Relaxed structures: Fm-3m Pd(100) on Cmcm ZrGe2(010)

2 cells of Pd(100) on 1 of ZrGe2(010), with [010] along [001]; the film is strained by −2.2% and −3.5% in the plane and +4.2% along its normal. The learned potential PET-MAD placed the film on the substrate, for up to three pairs of terminations. DFT then relaxed up to 6 Å on each side of the interface, with the rest of the substrate held and the rest of the film rigid, and the same atoms of each slab alone.

The interface (8 Ge, 12 Pd and 4 Zr atoms), relaxed in r2SCAN+rVV10:
24
Lattice="3.7623 0 0 0 3.81 0 0 0 38.4" pbc="T T F"
Ge 2.821 1.904 6.647
Zr 0.938 3.809 7.324
Ge 2.824 0 9.488
Ge 0.943 1.905 9.473
Zr 2.822 1.905 11.68
Ge 0.941 0 12.406
Ge 2.822 0 14.153
Zr 0.941 1.905 14.879
Ge 0.941 0.001 17.064
Ge 2.822 1.906 17.076
Zr 2.822 0.002 19.223
Ge 0.94 1.907 20.035
Pd 0.94 0.003 21.656
Pd 2.822 1.908 21.663
Pd 2.821 0.004 23.716
Pd 0.94 1.909 23.723
Pd 0.94 0.004 25.769
Pd 2.821 1.909 25.77
Pd 2.821 0.004 27.81
Pd 0.94 1.909 27.81
Pd 2.817 1.903 29.829
Pd 0.935 3.808 29.829
Pd 0.934 1.903 31.84
Pd 2.816 3.808 31.84

The strained slab of Fm-3m Pd(100) alone (12 Pd atoms), relaxed in r2SCAN+rVV10:
12
Lattice="3.7623 0 0 0 3.81 0 0 0 24" pbc="T T F"
Pd 0.94 0.007 6.914
Pd 2.821 1.912 6.914
Pd 2.821 0.007 8.936
Pd 0.94 1.912 8.936
Pd 0.939 0.007 10.976
Pd 2.821 1.912 10.976
Pd 2.82 0.007 13.003
Pd 0.939 1.912 13.003
Pd 0.935 0.001 15.022
Pd 2.816 1.906 15.022
Pd 2.815 0.001 17.033
Pd 0.934 1.906 17.033

The interface (8 Ge, 12 Pd and 4 Zr atoms), relaxed in r2SCAN+rVV10:
24
Lattice="3.7623 0 0 0 3.81 0 0 0 38.4" pbc="T T F"
Ge 2.824 0.004 6.791
Ge 0.939 1.903 6.767
Zr 2.82 1.9 9.079
Ge 0.939 3.805 9.568
Ge 2.822 0 11.42
Zr 0.941 1.905 12.145
Ge 0.941 0 14.324
Ge 2.822 1.905 14.334
Zr 2.822 3.809 16.505
Ge 0.94 1.904 17.305
Ge 2.821 1.904 19.507
Zr 0.94 3.809 19.491
Pd 0.94 1.904 21.587
Pd 2.821 3.809 21.608
Pd 2.821 1.904 23.648
Pd 0.94 3.809 23.692
Pd 0.94 1.903 25.711
Pd 2.821 3.808 25.709
Pd 2.82 1.903 27.747
Pd 0.939 3.808 27.747
Pd 0.935 1.896 29.767
Pd 2.816 3.801 29.767
Pd 2.815 1.897 31.777
Pd 0.934 3.802 31.777

The interface (8 Ge, 12 Pd and 4 Zr atoms), relaxed in r2SCAN+rVV10:
24
Lattice="3.7623 0 0 0 3.81 0 0 0 38.4" pbc="T T F"
Ge 0.941 1.902 6.923
Zr 2.82 3.808 7.019
Ge 2.82 1.903 9.046
Zr 0.94 3.807 9.848
Ge 2.822 0 12.011
Ge 0.941 1.905 12
Zr 2.822 1.905 14.189
Ge 0.941 0 14.914
Ge 2.822 0.002 16.649
Zr 0.941 1.906 17.396
Ge 0.94 0.004 19.589
Ge 2.822 1.909 19.6
Pd 2.821 0.005 21.276
Pd 0.94 1.91 21.492
Pd 0.94 0.006 23.457
Pd 2.821 1.911 23.462
Pd 2.821 0.007 25.513
Pd 0.94 1.912 25.505
Pd 0.94 0.007 27.544
Pd 2.821 1.912 27.544
Pd 2.817 0 29.563
Pd 0.935 1.905 29.563
Pd 0.934 0.001 31.574
Pd 2.816 1.905 31.574

The slab of Cmcm ZrGe2(010) alone (8 Ge and 4 Zr atoms), relaxed in r2SCAN+rVV10:
12
Lattice="3.7623 0 0 0 3.81 0 0 0 25.92" pbc="T T F"
Ge 0.941 1.902 6.641
Zr 2.82 3.808 6.737
Ge 2.82 1.903 8.764
Zr 0.94 3.807 9.566
Ge 2.822 0 11.729
Ge 0.941 1.905 11.718
Zr 2.822 1.905 13.907
Ge 0.941 0 14.632
Ge 2.822 0 16.492
Zr 0.941 1.905 16.953
Ge 0.941 0.002 19.225
Ge 2.822 1.906 19.489
